Relaxed structures: Mg6ZnAl

In Mg6ZnAl, one Al atom in 6 was replaced by Ge, Sn or Hg. All runs used one cell of 48 atoms, in which the atoms and the lattice relaxed.

Mg6ZnAl (P-6m2), relaxed in r2SCAN:
{"group": "P-6m2", "cell": {"a": 6.147, "c": 4.921}, "sites": [["Al", "1f", "2/3", "1/3", 0.5], ["Mg", "3j", 0.5031, 0.0062, 0], ["Mg", "3k", 0.1623, 0.3247, 0.5], ["Zn", "1a", 0, 0, 0]]}

Mg6ZnAl (P-6m2), relaxed in PBEsol:
{"group": "P-6m2", "cell": {"a": 6.136, "c": 4.925}, "sites": [["Al", "1f", "2/3", "1/3", 0.5], ["Mg", "3j", 0.5031, 0.0061, 0], ["Mg", "3k", 0.1623, 0.3246, 0.5], ["Zn", "1a", 0, 0, 0]]}

Ge substituting for Al in Mg6ZnAl (P-6m2), 1 in 6, relaxed in r2SCAN:
{"group": "P-62m", "cell": {"a": 10.641, "c": 9.822}, "sites": [["Al", "1b", 0, 0, 0.5], ["Al", "2c", "1/3", "2/3", 0], ["Al", "2d", "1/3", "2/3", 0.5], ["Ge", "1a", 0, 0, 0], ["Mg", "3f", 0, 0.5033, 0], ["Mg", "3g", 0, 0.5042, 0.5], ["Mg", "6i", 0, 0.1638, 0.2493], ["Mg", "6j", 0.1617, 0.8281, 0], ["Mg", "6k", 0.1625, 0.829, 0.5], ["Mg", "12l", 0.1697, 0.5029, 0.2499], ["Zn", "6i", 0, 0.6663, 0.2494]]}

Ge substituting for Al in Mg6ZnAl (P-6m2), 1 in 6, relaxed in PBEsol:
{"group": "P-62m", "cell": {"a": 10.625, "c": 9.832}, "sites": [["Al", "1a", 0, 0, 0], ["Al", "2c", "1/3", "2/3", 0], ["Al", "2d", "1/3", "2/3", 0.5], ["Ge", "1b", 0, 0, 0.5], ["Mg", "3f", 0, 0.4958, 0], ["Mg", "3g", 0, 0.4966, 0.5], ["Mg", "6i", 0, 0.8361, 0.2507], ["Mg", "6j", 0.1624, 0.3336, 0], ["Mg", "6k", 0.1616, 0.3334, 0.5], ["Mg", "12l", 0.1697, 0.6668, 0.2501], ["Zn", "6i", 0, 0.3337, 0.2505]]}

Sn substituting for Al in Mg6ZnAl (P-6m2), 1 in 6, relaxed in r2SCAN:
{"group": "P-62m", "cell": {"a": 10.679, "c": 9.862}, "sites": [["Al", "1b", 0, 0, 0.5], ["Al", "2c", "1/3", "2/3", 0], ["Al", "2d", "1/3", "2/3", 0.5], ["Mg", "3f", 0, 0.5029, 0], ["Mg", "3g", 0, 0.5032, 0.5], ["Mg", "6i", 0, 0.1663, 0.2539], ["Mg", "6j", 0.164, 0.8257, 0], ["Mg", "6k", 0.1623, 0.8272, 0.5], ["Mg", "12l", 0.1695, 0.5041, 0.2502], ["Sn", "1a", 0, 0, 0], ["Zn", "6i", 0, 0.666, 0.2498]]}

Sn substituting for Al in Mg6ZnAl (P-6m2), 1 in 6, relaxed in PBEsol:
{"group": "P-62m", "cell": {"a": 10.66, "c": 9.866}, "sites": [["Al", "1a", 0, 0, 0], ["Al", "2c", "1/3", "2/3", 0], ["Al", "2d", "1/3", "2/3", 0.5], ["Mg", "3f", 0, 0.5032, 0], ["Mg", "3g", 0, 0.5028, 0.5], ["Mg", "6i", 0, 0.1664, 0.2462], ["Mg", "6j", 0.1622, 0.827, 0], ["Mg", "6k", 0.1638, 0.8256, 0.5], ["Mg", "12l", 0.1694, 0.5041, 0.2497], ["Sn", "1b", 0, 0, 0.5], ["Zn", "6i", 0, 0.6661, 0.2502]]}

Hg substituting for Al in Mg6ZnAl (P-6m2), 1 in 6, relaxed in r2SCAN:
{"group": "P-62m", "cell": {"a": 10.644, "c": 9.843}, "sites": [["Al", "1b", 0, 0, 0.5], ["Al", "2c", "1/3", "2/3", 0], ["Al", "2d", "1/3", "2/3", 0.5], ["Hg", "1a", 0, 0, 0], ["Mg", "3f", 0, 0.5041, 0], ["Mg", "3g", 0, 0.5043, 0.5], ["Mg", "6i", 0, 0.1642, 0.2507], ["Mg", "6j", 0.1625, 0.8284, 0], ["Mg", "6k", 0.1623, 0.829, 0.5], ["Mg", "12l", 0.1698, 0.5028, 0.2502], ["Zn", "6i", 0, 0.6667, 0.25]]}

Hg substituting for Al in Mg6ZnAl (P-6m2), 1 in 6, relaxed in PBEsol:
{"group": "P-62m", "cell": {"a": 10.623, "c": 9.858}, "sites": [["Al", "1a", 0, 0, 0], ["Al", "2c", "1/3", "2/3", 0], ["Al", "2d", "1/3", "2/3", 0.5], ["Hg", "1b", 0, 0, 0.5], ["Mg", "3f", 0, 0.4956, 0], ["Mg", "3g", 0, 0.4959, 0.5], ["Mg", "6i", 0, 0.8359, 0.2494], ["Mg", "6j", 0.1622, 0.3332, 0], ["Mg", "6k", 0.1623, 0.3339, 0.5], ["Mg", "12l", 0.1698, 0.6671, 0.2499], ["Zn", "6i", 0, 0.3332, 0.2502]]}
